Relaxed crystal structures

BaSn3 (Pm-3m), relaxed in r2SCAN:
{"group": "Pm-3m", "cell": {"a": 4.967}, "sites": [["Ba", "1a", 0, 0, 0], ["Sn", "3c", 0, 0.5, 0.5]]}

BaTlSn4 (P6/mmm), relaxed in r2SCAN:
{"group": "P6/mmm", "cell": {"a": 5.444, "c": 7.244}, "sites": [["Ba", "1a", 0, 0, 0], ["Tl", "1b", 0, 0, 0.5], ["Sn", "4h", "1/3", "2/3", 0.294]]}

BaPbSn4 (P6/mmm), relaxed in r2SCAN:
{"group": "P6/mmm", "cell": {"a": 5.444, "c": 7.262}, "sites": [["Ba", "1a", 0, 0, 0], ["Pb", "1b", 0, 0, 0.5], ["Sn", "4h", "1/3", "2/3", 0.2949]]}

BaZnSn3 (I4mm), relaxed in r2SCAN:
{"group": "I4mm", "cell": {"a": 5.165, "c": 10.76}, "sites": [["Ba", "2a", 0, 0, 0], ["Zn", "2a", 0, 0, 0.6434], ["Sn", "2a", 0, 0, 0.3932], ["Sn", "4b", 0, 0.5, 0.2482]]}

LiBaSn3 (I4mm), relaxed in r2SCAN:
{"group": "I4mm", "cell": {"a": 4.962, "c": 11.704}, "sites": [["Ba", "2a", 0, 0, 0], ["Li", "2a", 0, 0, 0.6357], ["Sn", "2a", 0, 0, 0.3991], ["Sn", "4b", 0, 0.5, 0.2522]]}
